Relaxed crystal structures

Y7Pt2Se2 (Imm2), relaxed in r2SCAN+rVV10:
{"group": "Imm2", "cell": {"a": 3.9, "b": 15.213, "c": 9.37}, "sites": [["Y", "2a", 0, 0, 0], ["Y", "4d", 0, 0.1215, 0.4018], ["Y", "4d", 0, 0.3171, 0.6116], ["Y", "4d", 0, 0.3647, 0.251], ["Pt", "4d", 0, 0.2399, 0.9109], ["Se", "2a", 0, 0, 0.6505], ["Se", "2b", 0, 0.5, 0.7489]]}

CuPt2Se4 (P2/m), relaxed in r2SCAN+rVV10:
{"group": "P2/m", "cell": {"a": 6.507, "b": 7.275, "c": 6.626, "beta": 114.57}, "sites": [["Cu", "2m", 0.158, 0, 0.3594], ["Pt", "1b", 0, 0.5, 0], ["Pt", "1h", 0.5, 0.5, 0.5], ["Pt", "2j", 0.5, 0.2495, 0], ["Se", "2m", 0.2486, 0, 0.7549], ["Se", "2n", 0.2414, 0.5, 0.773], ["Se", "4o", 0.2788, 0.2671, 0.2308]]}

CuPt2Se4 (Fd-3m), relaxed in r2SCAN+rVV10:
{"group": "Fd-3m", "origin": 2, "cell": {"a": 10.43}, "sites": [["Cu", "8a", 0.125, 0.125, 0.125], ["Pt", "16d", 0.5, 0.5, 0.5], ["Se", "32e", 0.2582, 0.2582, 0.2582]]}
